Relaxed structures from a DFT study of these cases:
- tetrakis(dimethylamido)hafnium adsorbed on a full inhibitor layer of butylphosphonic acid (bound by BuPO3H2 + OH* → PC4H10O3* + H2O; 3.3 per nm²) on amorphous HfO2 with 6.7 OH per nm²
- the reaction [C4H10O3P]H* + Hf(NMe2)4 → [C4H10O3P]Hf(NMe2)3* + HNMe2 (Hf(NMe2)4 = tetrakis(dimethylamido)hafnium) at a full inhibitor layer of butylphosphonic acid (bound by BuPO3H2 + OH* → PC4H10O3* + H2O; 3.3 per nm²) on amorphous HfO2 with 6.7 OH per nm²
- the reaction Hf(NMe2)4 → HfC8H24N4(H)* (in which the surface's O-H bond parts, with what it took from the surface in brackets; Hf(NMe2)4 = tetrakis(dimethylamido)hafnium) at a full inhibitor layer of butylphosphonic acid (bound by BuPO3H2 + OH* → PC4H10O3* + H2O; 3.3 per nm²) on amorphous HfO2 with 6.7 OH per nm²
- the reaction O-H* + Hf(NMe2)4 → O-Hf(NMe2)3* + HNMe2 (Hf(NMe2)4 = tetrakis(dimethylamido)hafnium) at a full inhibitor layer of butylphosphonic acid (bound by BuPO3H2 + OH* → PC4H10O3* + H2O; 3.3 per nm²) on amorphous HfO2 with 6.7 OH per nm²
- tetrakis(dimethylamido)hafnium adsorbed on a full inhibitor layer of butylphosphonic acid (bound by BuPO3H2 + OH* → PC4H10O3* + H2O; 3.3 per nm²), less one molecule per cell, on amorphous HfO2 with 6.7 OH per nm²
- the reaction Hf(NMe2)4 → HfC8H24N4(H)* (in which the surface's O-H bond parts, with what it took from the surface in brackets; Hf(NMe2)4 = tetrakis(dimethylamido)hafnium) at a full inhibitor layer of butylphosphonic acid (bound by BuPO3H2 + OH* → PC4H10O3* + H2O; 3.3 per nm²), less one molecule per cell, on amorphous HfO2 with 6.7 OH per nm²
- the reaction O-H* + Hf(NMe2)4 → O-Hf(NMe2)3* + HNMe2 (Hf(NMe2)4 = tetrakis(dimethylamido)hafnium) at a full inhibitor layer of butylphosphonic acid (bound by BuPO3H2 + OH* → PC4H10O3* + H2O; 3.3 per nm²), less one molecule per cell, on amorphous HfO2 with 6.7 OH per nm²
- the reaction [C4H9O3P]H* + Hf(NMe2)4 → [C4H9O3P]Hf(NMe2)3* + HNMe2 (Hf(NMe2)4 = tetrakis(dimethylamido)hafnium) at a full inhibitor layer of butylphosphonic acid (bound by BuPO3H2 + OH* → PC4H10O3* + H2O; 3.3 per nm²), less one molecule per cell, on amorphous HfO2 with 6.7 OH per nm²

They can include metastable forms and reference structures, such as a clean host or a free molecule. Learned potentials proposed many of the starting structures, and made any amorphous part.

A slab (C24H74Hf29N4O71P4), relaxed in r2SCAN+rVV10 with the first 49 atoms held:
206
Lattice="11.0452 0 0 -0.3012 10.8186 0 0 0 35" pbc="T T F"
H 3.936 6.808 6
O 4.147 7.473 6.655
H 0.503 1.544 7.021
H 2.618 3.776 7.005
O 1.034 0.885 7.479
O 1.971 3.436 7.627
H 6.892 8.544 7.691
O 1.544 9.102 7.869
O 9.528 8.735 8.066
Hf 3.057 7.979 8.209
H 4.377 10.627 8.22
O 2.018 6.307 8.3
O 4.565 9.685 8.311
O 6.901 8.257 8.61
Hf -0.088 9.996 8.559
O 10.165 4.413 8.75
Hf 2.333 1.742 8.914
O 4.261 1.958 8.916
Hf 1.026 4.792 8.981
H 6.879 6.044 8.958
O 9.872 0.572 9.287
O 6.962 5.309 9.578
O 7.571 2.533 9.751
Hf 8.725 8.243 9.782
O 1.72 0.124 9.932
Hf 5.617 9.168 10.042
O 1.548 3.061 10.13
Hf 8.717 4.309 10.109
O 3.958 7.954 10.117
Hf 5.618 2.347 10.356
O 9.403 6.454 10.389
O 10.53 9.066 10.431
O 5.564 0.263 10.567
Hf 8.797 1.012 10.78
O 7.66 9.826 10.836
O 0.983 5.385 10.872
O 5.046 4.194 10.951
O 6.887 7.56 10.973
O 9.74 2.813 11.216
Hf 6.206 5.764 11.69
O 1.466 8.172 11.661
Hf 0.733 10.249 11.7
Hf -0.152 6.857 11.828
Hf 0.517 3.438 11.92
O 7.726 4.499 11.956
O 4.279 2.079 12.061
O 6.846 1.814 12.203
Hf 3.387 7.977 12.179
O 5.192 9.052 12.168
O 9.936 0.162 12.281
O 0.982 1.455 12.316
O 4.209 6.096 12.373
O 2.808 10.144 12.567
Hf 5.17 0.311 12.683
O 10.351 5.03 12.653
Hf 7.407 8.694 12.717
Hf 4.038 3.996 12.778
O 9.416 8.076 12.77
O 2.136 3.814 13.162
O 6.755 6.876 13.396
O 6.709 10.442 13.464
Hf 7.455 3.099 13.638
O 0.43 9.877 13.697
Hf 10.828 1.054 13.98
O 5.65 4.119 13.971
O 0.364 6.872 13.959
O 0.006 3.129 14.195
O 3.07 8.036 14.236
O 8.895 1.765 14.254
O 8.217 4.865 14.533
O 4.403 0.252 14.555
Hf 10.215 5.073 14.685
Hf 10.179 8.571 14.74
Hf 2.275 10.091 14.699
O 7.972 8.752 14.793
O 1.646 1.108 15.016
O 6.578 1.75 15.006
H 4.756 6.994 14.98
Hf 7.931 0.14 15.109
O 3.227 5.142 15.083
Hf 1.87 3.349 15.22
Hf 7.406 6.669 15.31
Hf 1.917 6.814 15.413
O 3.785 2.761 15.527
O 9.657 10.552 15.462
O 5.333 6.614 15.659
O 9.496 6.82 15.748
O 0.862 5.095 15.82
O 0.94 8.63 15.808
Hf 4.965 4.494 16.102
Hf 5.028 1.319 16.281
O 9.618 3.865 16.549
O 6.917 5.191 16.738
O 3.277 10.044 16.679
O 6.345 10.663 16.746
H 7.556 4.472 16.847
H 10.034 0.929 17.044
O 0.858 2.763 17.033
H 6.287 9.728 17.008
O 5.7 2.932 17.163
O 7.275 7.952 17.188
H 9.448 6.705 17.357
O 2.48 7.006 17.417
P 10.469 3.027 17.47
H 1.219 0.516 17.697
O 9.773 1.6 17.716
O 4.02 5.03 17.875
H 0.878 9.593 17.925
P 3.009 10.488 18.119
O 3.95 1.06 18.227
O 9.19 6.746 18.345
P 3.411 6.32 18.41
C 1.245 10.528 18.364
P 7.832 7.51 18.51
H -0.092 4.795 18.838
H 7.066 1.722 18.859
O 4.497 7.295 18.898
H 6.128 3.834 19.043
H 4.034 8.613 18.988
C 10.551 3.805 19.083
H 5.885 6.821 19.135
O 3.69 9.592 19.192
H 8.521 4.493 19.319
O 6.877 6.594 19.331
H 9.115 9.371 19.254
H 7.385 9.659 19.383
H 6.218 0.336 19.59
H 4.709 1.956 19.606
C 8.169 8.922 19.573
H 10.989 0.148 19.683
H 0.272 3.279 19.659
H 1.86 4.996 19.667
C 6.614 1.334 19.775
C 0.712 10.745 19.774
H 1.836 1.913 19.897
C 9.283 3.979 19.909
C 2.493 5.859 19.883
H 0.729 7.091 20.044
C 5.83 3.636 20.074
N 5.501 2.197 20.227
H 8.88 2.995 20.172
H 4.951 4.23 20.313
H 0.789 9.816 20.349
H 2.22 7.953 20.352
H 7.406 1.28 20.544
C 1.709 7 20.527
C 1.666 1.059 20.563
H 3.269 5.515 20.573
H 6.64 3.903 20.756
H 10.081 5.716 20.846
H 2.655 0.744 20.918
C 8.197 8.505 21.042
C 9.599 4.787 21.169
H 8.876 7.655 21.161
H 7.208 8.126 21.318
H 10.854 1.788 21.363
H 7.661 5.7 21.503
C 0.781 1.46 21.734
H 5.51 9.97 21.739
H 10.354 4.246 21.756
H 3.873 9.34 21.775
H 9.637 9.905 21.808
H 7.986 10.485 21.858
H 3.198 3.102 21.991
C 1.549 6.802 22.031
C 8.607 9.597 22.014
C 8.409 5.132 22.057
H 8.919 2.184 22.169
H 1.161 5.796 22.23
H 10.68 7.765 22.243
H 1.198 2.269 22.336
H 0.602 0.611 22.399
Hf 5.627 1.84 22.408
C 4.636 9.831 22.392
H 7.923 4.242 22.465
H 3.463 4.776 22.485
H 2.542 6.847 22.495
H 0.999 8.849 22.471
C 0.638 7.836 22.666
C 3.482 3.74 22.839
N 4.469 0.285 22.92
H 8.727 5.737 22.911
C 8.749 1.937 23.217
H 4.939 9.146 23.198
N 4.789 3.381 23.349
H 2.219 10.443 23.367
H 9.373 1.069 23.459
N 7.35 1.678 23.466
C 8.465 9.127 23.456
H 2.699 3.635 23.605
H 8.954 8.162 23.601
H 0.558 7.71 23.748
H 7.411 9.003 23.719
C 3.37 0.132 23.841
H 9.115 2.783 23.817
H 5.28 5.306 24.042
H 3.028 1.106 24.194
H 8.909 9.827 24.166
C 5.237 4.268 24.398
H 6.235 3.985 24.733
H 3.359 10.349 24.717
C 7.129 1.302 24.857
H 7.663 0.381 25.119
H 6.066 1.138 25.057
H 4.557 4.243 25.261
H 7.475 2.093 25.538

A slab (C24H74Hf29N4O71P4), relaxed in r2SCAN+rVV10 with the first 49 atoms held:
206
Lattice="11.0452 0 0 -0.3012 10.8186 0 0 0 35" pbc="T T F"
H 3.936 6.808 6
O 4.147 7.473 6.655
H 0.503 1.544 7.021
H 2.618 3.776 7.005
O 1.034 0.885 7.479
O 1.971 3.436 7.627
H 6.892 8.544 7.691
O 1.544 9.102 7.869
O 9.528 8.735 8.066
Hf 3.057 7.979 8.209
H 4.377 10.627 8.22
O 2.018 6.307 8.3
O 4.565 9.685 8.311
O 6.901 8.257 8.61
Hf -0.088 9.996 8.559
O 10.165 4.413 8.75
Hf 2.333 1.742 8.914
O 4.261 1.958 8.916
Hf 1.026 4.792 8.981
H 6.879 6.044 8.958
O 9.872 0.572 9.287
O 6.962 5.309 9.578
O 7.571 2.533 9.751
Hf 8.725 8.243 9.782
O 1.72 0.124 9.932
Hf 5.617 9.168 10.042
O 1.548 3.061 10.13
Hf 8.717 4.309 10.109
O 3.958 7.954 10.117
Hf 5.618 2.347 10.356
O 9.403 6.454 10.389
O 10.53 9.066 10.431
O 5.564 0.263 10.567
Hf 8.797 1.012 10.78
O 7.66 9.826 10.836
O 0.983 5.385 10.872
O 5.046 4.194 10.951
O 6.887 7.56 10.973
O 9.74 2.813 11.216
Hf 6.206 5.764 11.69
O 1.466 8.172 11.661
Hf 0.733 10.249 11.7
Hf -0.152 6.857 11.828
Hf 0.517 3.438 11.92
O 7.726 4.499 11.956
O 4.279 2.079 12.061
O 6.846 1.814 12.203
Hf 3.387 7.977 12.179
O 5.192 9.052 12.168
O 9.936 0.162 12.281
O 0.982 1.455 12.315
O 4.21 6.096 12.374
O 2.808 10.144 12.566
Hf 5.17 0.311 12.683
O 10.351 5.03 12.652
Hf 7.407 8.694 12.718
Hf 4.039 3.996 12.779
O 9.415 8.075 12.769
O 2.136 3.814 13.161
O 6.755 6.876 13.397
O 6.709 10.442 13.465
Hf 7.455 3.099 13.638
O 0.429 9.877 13.696
Hf 10.828 1.053 13.98
O 5.65 4.119 13.971
O 0.365 6.872 13.959
O 0.007 3.128 14.194
O 3.07 8.036 14.235
O 8.896 1.764 14.254
O 8.218 4.864 14.533
O 4.403 0.252 14.555
Hf 10.215 5.073 14.685
Hf 10.179 8.57 14.74
Hf 2.275 10.091 14.698
O 7.972 8.752 14.795
O 1.647 1.107 15.014
O 6.579 1.751 15.008
H 4.757 6.995 14.982
Hf 7.931 0.14 15.11
O 3.228 5.142 15.08
Hf 1.871 3.349 15.219
Hf 7.407 6.668 15.311
Hf 1.918 6.813 15.412
O 3.786 2.76 15.526
O 9.658 10.552 15.462
O 5.333 6.614 15.661
O 9.496 6.82 15.746
O 0.863 5.094 15.819
O 0.941 8.63 15.807
Hf 4.965 4.493 16.102
Hf 5.028 1.319 16.282
O 9.619 3.867 16.548
O 6.918 5.189 16.737
O 3.275 10.044 16.677
O 6.345 10.662 16.747
H 7.556 4.469 16.846
H 10.034 0.925 17.03
O 0.857 2.759 17.028
H 6.287 9.727 17.009
O 5.699 2.931 17.165
O 7.278 7.948 17.19
H 9.449 6.7 17.369
O 2.482 7.006 17.414
P 10.467 3.023 17.466
H 1.224 0.527 17.697
O 9.769 1.595 17.702
O 4.015 5.025 17.873
H 0.871 9.603 17.913
P 3.007 10.488 18.118
O 3.95 1.059 18.227
P 3.411 6.317 18.408
O 9.19 6.742 18.353
C 1.243 10.533 18.36
P 7.828 7.503 18.514
H -0.083 4.779 18.845
H 7.06 1.718 18.871
O 4.499 7.289 18.896
H 4.031 8.614 18.985
H 6.12 3.826 19.05
C 10.553 3.79 19.083
H 5.879 6.812 19.132
O 3.688 9.59 19.19
H 8.525 4.483 19.322
O 6.872 6.582 19.327
H 9.097 9.372 19.266
H 7.364 9.641 19.402
H 6.214 0.33 19.602
H 4.702 1.952 19.614
C 8.157 8.91 19.584
H 10.986 0.169 19.674
H 0.272 3.255 19.654
H 1.853 5 19.666
C 6.607 1.329 19.787
C 0.704 10.743 19.769
H 1.857 1.897 19.934
C 9.287 3.967 19.91
C 2.489 5.861 19.881
H 0.728 7.099 20.04
C 5.824 3.63 20.082
N 5.493 2.192 20.237
H 8.883 2.983 20.173
H 4.947 4.227 20.323
H 2.223 7.957 20.341
H 0.757 9.805 20.332
C 1.709 7.007 20.521
C 1.674 1.031 20.581
H 7.397 1.279 20.557
H 3.262 5.515 20.573
H 6.637 3.896 20.761
H 10.088 5.702 20.847
H 2.659 0.694 20.929
C 8.191 8.486 21.051
C 9.607 4.773 21.171
H 8.886 7.647 21.166
H 7.209 8.088 21.324
H 10.88 1.789 21.399
H 7.671 5.687 21.508
H 5.453 9.976 21.734
C 0.797 1.419 21.761
H 10.363 4.232 21.755
H 3.809 9.368 21.804
H 9.602 9.912 21.823
H 7.938 10.455 21.879
H 3.188 3.111 22
C 1.552 6.819 22.026
C 8.579 9.581 22.028
C 8.419 5.118 22.061
H 8.914 2.154 22.162
H 1.144 5.823 22.232
H 10.709 7.835 22.236
H 0.59 0.554 22.397
Hf 5.614 1.852 22.422
H 1.235 2.194 22.392
C 4.592 9.846 22.406
H 7.934 4.228 22.469
H 3.445 4.784 22.501
H 2.548 6.846 22.485
H 1.059 8.879 22.467
C 0.667 7.877 22.66
C 3.468 3.747 22.851
H 8.739 5.723 22.914
N 4.455 0.304 22.951
C 8.744 1.921 23.213
H 4.903 9.153 23.201
N 4.776 3.393 23.363
H 2.203 10.498 23.446
H 9.356 1.047 23.463
N 7.343 1.684 23.47
C 8.449 9.099 23.469
H 2.683 3.636 23.614
H 8.963 8.146 23.608
H 0.583 7.751 23.742
H 7.399 8.946 23.731
H 9.123 2.768 23.803
C 3.379 0.159 23.901
H 5.258 5.319 24.06
H 8.874 9.806 24.182
H 3.071 1.136 24.279
C 5.218 4.28 24.415
H 6.214 3.999 24.754
H 3.38 10.357 24.758
C 7.125 1.318 24.864
H 7.642 0.387 25.125
H 6.06 1.177 25.075
H 4.535 4.252 25.276
H 7.494 2.104 25.538

A slab (C16H50Hf28O71P4), relaxed in r2SCAN+rVV10 with the first 49 atoms held:
169
Lattice="11.0452 0 0 -0.3012 10.8186 0 0 0 32.5" pbc="T T F"
H 3.936 6.808 6
O 4.147 7.473 6.655
H 0.503 1.544 7.021
H 2.618 3.776 7.005
O 1.034 0.885 7.479
O 1.971 3.436 7.627
H 6.892 8.544 7.691
O 1.544 9.102 7.869
O 9.528 8.735 8.066
Hf 3.057 7.979 8.209
H 4.377 10.627 8.22
O 2.018 6.307 8.3
O 4.565 9.685 8.312
O 6.901 8.257 8.61
Hf -0.088 9.996 8.559
O 10.165 4.413 8.75
Hf 2.333 1.742 8.914
O 4.261 1.958 8.916
Hf 1.026 4.792 8.981
H 6.879 6.044 8.958
O 9.872 0.572 9.287
O 6.962 5.309 9.578
O 7.571 2.533 9.751
Hf 8.725 8.243 9.782
O 1.72 0.124 9.932
Hf 5.617 9.168 10.042
O 1.548 3.061 10.13
Hf 8.717 4.309 10.109
O 3.958 7.954 10.117
Hf 5.618 2.347 10.356
O 9.403 6.454 10.389
O 10.53 9.066 10.431
O 5.564 0.263 10.567
Hf 8.797 1.012 10.78
O 7.66 9.826 10.836
O 0.983 5.385 10.872
O 5.046 4.194 10.951
O 6.887 7.56 10.973
O 9.74 2.813 11.216
Hf 6.206 5.764 11.69
O 1.466 8.172 11.661
Hf 0.733 10.249 11.7
Hf -0.152 6.857 11.828
Hf 0.517 3.438 11.92
O 7.726 4.499 11.956
O 4.279 2.079 12.061
O 6.846 1.814 12.203
Hf 3.387 7.977 12.179
O 5.192 9.052 12.168
O 9.939 0.153 12.268
O 0.979 1.449 12.308
O 4.204 6.095 12.37
O 10.357 5.022 12.649
O 2.816 10.146 12.574
Hf 5.155 0.305 12.672
Hf 7.394 8.704 12.729
Hf 4.017 4.008 12.762
O 9.406 8.076 12.76
O 2.134 3.756 13.181
O 6.747 6.88 13.399
O 6.685 10.456 13.503
Hf 7.443 3.093 13.652
O 0.438 9.873 13.69
O 0.371 6.874 13.939
Hf 10.819 1.052 13.959
O 5.617 4.068 13.971
O 8.873 1.75 14.229
O -0.003 3.112 14.206
O 3.091 8.036 14.235
O 8.211 4.861 14.5
O 4.404 0.26 14.567
Hf 10.216 5.064 14.686
Hf 10.174 8.548 14.718
Hf 2.254 10.081 14.713
O 7.97 8.749 14.792
O 1.629 1.108 15.024
O 3.257 5.082 15.04
H 4.748 6.974 14.964
Hf 7.937 0.145 15.139
O 6.576 1.802 15.151
Hf 1.866 3.313 15.26
Hf 7.409 6.654 15.316
Hf 1.933 6.808 15.404
O 9.668 10.521 15.41
O 5.32 6.566 15.631
O 3.773 2.713 15.737
O 9.495 6.812 15.711
O 0.89 5.088 15.785
O 0.958 8.617 15.793
Hf 4.953 4.478 16.067
Hf 4.995 1.16 16.327
O 9.603 3.916 16.518
H 10.131 0.829 16.748
O 6.896 5.122 16.68
O 3.241 10.137 16.687
O 6.313 10.552 16.7
H 7.561 4.432 16.824
H 6.315 9.622 16.988
O 0.798 2.809 17.078
O 7.265 7.888 17.183
O 9.686 1.498 17.324
O 2.589 6.961 17.337
O 5.753 2.857 17.353
P 10.359 2.951 17.407
H 9.487 6.728 17.422
O 4.072 4.973 17.846
H 0.787 9.948 17.837
H 1.328 0.877 17.893
H 5.387 2.957 18.24
P 2.998 10.492 18.186
O 4.164 0.933 18.331
P 3.434 6.254 18.403
O 9.234 6.82 18.385
C 1.252 10.759 18.412
P 7.851 7.55 18.534
H 8.108 4.253 18.848
O 4.499 7.208 18.95
H 8.636 9.766 18.885
H 3.947 8.517 19.017
H 8.085 2.52 19.105
C 10.065 3.395 19.114
H 5.949 6.792 19.215
O 3.416 9.407 19.19
H 10.522 4.375 19.282
H 1.591 5.089 19.301
H 6.164 9.927 19.281
C 8.567 3.449 19.428
O 6.945 6.616 19.381
C 8.122 9.027 19.509
C 2.358 5.736 19.736
H 11.002 0.15 19.808
H 10.58 2.668 19.751
C 0.734 10.776 19.847
H 1.857 6.63 20.123
C 6.817 9.581 20.087
H 1.681 1.972 20.265
H 8.809 8.747 20.315
H 0.854 9.782 20.29
H 3.583 4.104 20.422
H 7.785 0.755 20.556
H 6.342 4.619 20.602
H 6.28 8.774 20.594
C 1.689 0.991 20.756
H 6.265 2.867 20.801
C 3.133 5.012 20.837
H 2.745 0.738 20.9
C 8.266 3.691 20.901
H 5.304 0.658 20.966
C 6.766 3.775 21.146
C 7.029 10.721 21.073
H 8.749 4.622 21.22
H 3.964 5.644 21.17
H 8.707 2.888 21.505
C 6.016 0.318 21.722
H 1.446 4.005 21.717
H 7.745 10.408 21.842
H 10.984 1.366 21.98
C 2.275 4.645 22.04
C 0.983 1.061 22.103
H 6.53 3.9 22.205
H 5.26 10.29 22.243
H 6.159 1.123 22.444
H 1.819 5.553 22.452
H 0.982 0.082 22.588
H 3.546 3.028 22.724
H 1.459 1.767 22.782
C 3.092 3.942 23.115
H 3.904 4.585 23.465
H 2.483 3.674 23.98

A slab (C16H50Hf28O71P4), relaxed in r2SCAN+rVV10 with the first 49 atoms held:
169
Lattice="11.0452 0 0 -0.3012 10.8186 0 0 0 32.5" pbc="T T F"
H 3.936 6.808 6
O 4.147 7.473 6.655
H 0.503 1.544 7.021
H 2.618 3.776 7.005
O 1.034 0.885 7.479
O 1.971 3.436 7.627
H 6.892 8.544 7.691
O 1.544 9.102 7.869
O 9.528 8.735 8.066
Hf 3.057 7.979 8.209
H 4.377 10.627 8.22
O 2.018 6.307 8.3
O 4.565 9.685 8.312
O 6.901 8.257 8.61
Hf -0.088 9.996 8.559
O 10.165 4.413 8.75
Hf 2.333 1.742 8.914
O 4.261 1.958 8.916
Hf 1.026 4.792 8.981
H 6.879 6.044 8.958
O 9.872 0.572 9.287
O 6.962 5.309 9.578
O 7.571 2.533 9.751
Hf 8.725 8.243 9.782
O 1.72 0.124 9.932
Hf 5.617 9.168 10.042
O 1.548 3.061 10.13
Hf 8.717 4.309 10.109
O 3.958 7.954 10.117
Hf 5.618 2.347 10.356
O 9.403 6.454 10.389
O 10.53 9.066 10.431
O 5.564 0.263 10.567
Hf 8.797 1.012 10.78
O 7.66 9.826 10.836
O 0.983 5.385 10.872
O 5.046 4.194 10.951
O 6.887 7.56 10.973
O 9.74 2.813 11.216
Hf 6.206 5.764 11.69
O 1.466 8.172 11.661
Hf 0.733 10.249 11.7
Hf -0.152 6.857 11.828
Hf 0.517 3.438 11.92
O 7.726 4.499 11.956
O 4.279 2.079 12.061
O 6.846 1.814 12.203
Hf 3.387 7.977 12.179
O 5.192 9.052 12.168
O 9.942 0.151 12.265
O 0.979 1.451 12.307
O 4.204 6.096 12.368
O 2.814 10.144 12.569
Hf 5.159 0.306 12.666
O 10.363 5.026 12.66
Hf 7.398 8.703 12.73
Hf 4.014 4.007 12.761
O 9.411 8.075 12.764
O 2.13 3.757 13.183
O 6.751 6.881 13.396
O 6.687 10.455 13.502
Hf 7.45 3.098 13.645
O 0.441 9.87 13.692
Hf 10.821 1.052 13.957
O 5.623 4.085 13.957
O 0.375 6.875 13.955
O 8.877 1.748 14.22
O -0.003 3.115 14.214
O 3.085 8.038 14.238
O 4.394 0.282 14.545
O 8.215 4.861 14.511
Hf 10.218 5.067 14.702
Hf 10.179 8.545 14.726
Hf 2.256 10.087 14.712
O 7.971 8.749 14.797
H 4.741 6.981 14.939
O 1.63 1.113 15.017
O 3.245 5.106 15.03
Hf 7.94 0.146 15.137
O 6.582 1.814 15.127
Hf 1.856 3.313 15.266
Hf 7.409 6.659 15.316
Hf 1.935 6.815 15.422
O 9.67 10.516 15.401
O 5.31 6.576 15.61
O 3.779 2.738 15.683
O 9.489 6.818 15.73
O 0.89 5.091 15.811
O 0.963 8.624 15.81
Hf 4.945 4.505 16.045
Hf 4.995 1.201 16.286
O 9.614 3.894 16.522
H 10.148 0.801 16.723
O 6.886 5.137 16.687
O 3.266 10.145 16.657
O 6.298 10.584 16.68
H 7.54 4.434 16.814
H 6.233 9.671 17.006
O 0.805 2.779 17.097
O 7.17 7.853 17.17
O 9.691 1.463 17.299
O 5.754 2.883 17.319
P 10.361 2.917 17.407
O 2.603 6.969 17.378
H 9.431 6.765 17.492
O 4.029 4.924 17.819
H 5.391 2.972 18.208
P 3.327 10.357 18.194
O 4.187 0.957 18.301
H 1.251 9.314 18.273
P 3.335 6.141 18.448
O 9.142 6.865 18.441
P 7.775 7.64 18.534
H 8.756 9.765 18.539
H 1.431 0.197 18.73
H 8.018 4.052 18.766
O 4.359 9.424 18.861
C 1.702 10.095 18.899
H 1.511 4.785 18.999
H 4.253 8.385 18.969
H 8.099 2.339 19.129
C 10.019 3.333 19.115
O 4.339 7.004 19.209
C 8.098 9.246 19.247
H 7.144 9.785 19.234
H 10.426 4.33 19.305
C 8.515 3.314 19.401
H 5.895 6.841 19.359
O 6.899 6.815 19.515
C 2.136 5.462 19.59
H 10.552 2.622 19.755
H 1.495 6.27 19.958
H 3.496 3.964 20.332
H 10.134 0.244 20.353
H 6.162 4.327 20.424
C 1.735 9.693 20.374
H 2.363 8.802 20.485
C 8.701 9.262 20.648
C 2.811 4.715 20.742
H 9.585 8.616 20.685
H 0.726 9.398 20.682
H 6.252 2.605 20.82
C 8.165 3.633 20.848
H 3.472 0.398 20.891
H 8.511 0.514 20.946
H 1.257 3.28 21.1
C 6.657 3.593 21.065
H 8.548 4.627 21.101
C 9.084 10.682 21.058
H 1.822 0.79 21.326
H 3.428 5.416 21.314
C 2.249 10.789 21.302
H 7.982 8.848 21.361
H 8.663 2.923 21.518
C 1.822 4.024 21.671
H 1.088 4.752 22.036
H 6.386 3.818 22.098
H 3.27 2.64 22.493
C 9.614 10.767 22.481
H 10.486 10.125 22.613
H 10.211 0.967 22.739
H 3.302 9.516 22.696
C 2.515 10.274 22.709
C 2.519 3.351 22.846
H 1.624 9.815 23.142
H 8.857 10.446 23.201
H 3.134 0.257 23.378
H 1.814 2.807 23.477
H 3.031 4.087 23.47
